Tetragonal YMoO4 from first principles

YMoO4 was derived from GdMoO4 (I41/amd; itself a constructed crystal) by replacing Gd by La, then replacing La by Y.

How was it computed?
Structure relaxed by r2SCAN in our DFT code. Also run on that structure: MS0 (VASP). Relaxed separately: PBEsol (our DFT code).

Computing times, on virtual CPUs of a shared AMD EPYC server
Method | k-points | One run
r2SCAN (our DFT code) | 6×6×6 | 94 s on 1 CPU
r2SCAN (VASP) | 6×6×6 | not given
PBEsol (our DFT code) | 6×6×6 | 45 s on 1 CPU
r2SCAN+rVV10 (our DFT code) | 6×6×6 | 50 s on 1 CPU
MS0 (VASP) | 6×6×6 | not given
HISS (our DFT code) | 4×4×4 | 1.7 min on 2 CPUs
HSE06 (our DFT code) | 6×6×6 | 2.2 min on 8 CPUs
PBEsol+DMFT (w2dynamics) | 6×6×6 | not given
One run is the wall time to compute the 12-atom cell from scratch, at fixed geometry with those k-points, plus any analysis of its bands, orbitals and charges, which differs between methods. DMFT's k-points and times are for primitive cells, which can have fewer atoms, and one run covers its bands and all the iterations of its loop.

A machine-learned potential finds that this structure, once disturbed, distorts and gains at least 5 meV per atom. r2SCAN tends to overstate a metal's moments. MS0 is the first meta-GGA “made simple”. MS0 typically makes a semiconductor's gap 0.6 eV too narrow. Bulk YMoO4 was computed with parallel spins. At its relaxed geometry under PBEsol, the lower of two antiparallel starts ends within 15 meV per magnetic atom, so the true order is left open.

Where are the atoms?
The crystal is tetragonal (I41/amd). Its primitive cell in POSCAR format:
YMoO4
1.0
-3.5934 3.5934 3.3174
3.5934 -3.5934 3.3174
3.5934 3.5934 -3.3174
O Mo Y
8 2 2
Direct
0.1264 0.3129 0.8135
0.6236 0.9371 0.6865
0.0629 0.7494 0.6865
0.6871 0.5006 0.8135
0.4994 0.3129 0.1865
0.2506 0.9371 0.3135
0.0629 0.3764 0.3135
0.6871 0.8736 0.1865
0.5 0.5 0
0.25 0.75 0.5
0.75 0.25 0.5
0 0 0

What is known of its stability?
At 0 K, PBEsol finds it unstable, with imaginary vibration at the zone centre (down to 306i cm⁻¹).

What does the calculation predict?
Property | Method and value
Band gap (eV) | r2SCAN gives 0.00, PBEsol gives 0.00, MS0 gives 0.17
Formation energy (eV/atom) | r2SCAN gives −2.799, PBEsol gives −2.604
Spin moment per atom (μB) | r2SCAN gives 0.17, PBEsol gives 0.16, MS0 gives 0.17
Volume per atom (Å³) | r2SCAN gives 14.28, PBEsol gives 14.06

It has no band gap in r2SCAN, and the states at the Fermi level are mainly Mo d and O p. Dynamical mean-field theory (PBEsol+DMFT in w2dynamics; U = 3.7 eV and J = 0.53 eV on Mo d; a static U of 8 eV on O p) describes the paramagnet at 600 K. Such results depend on U and J, and some true Mott insulators stay metals. The paramagnet is a bad metal, in which d electrons of Mo scatter too strongly to form quasiparticles, so it has no mass enhancement. It has unscreened d moments of up to 0.8 μB.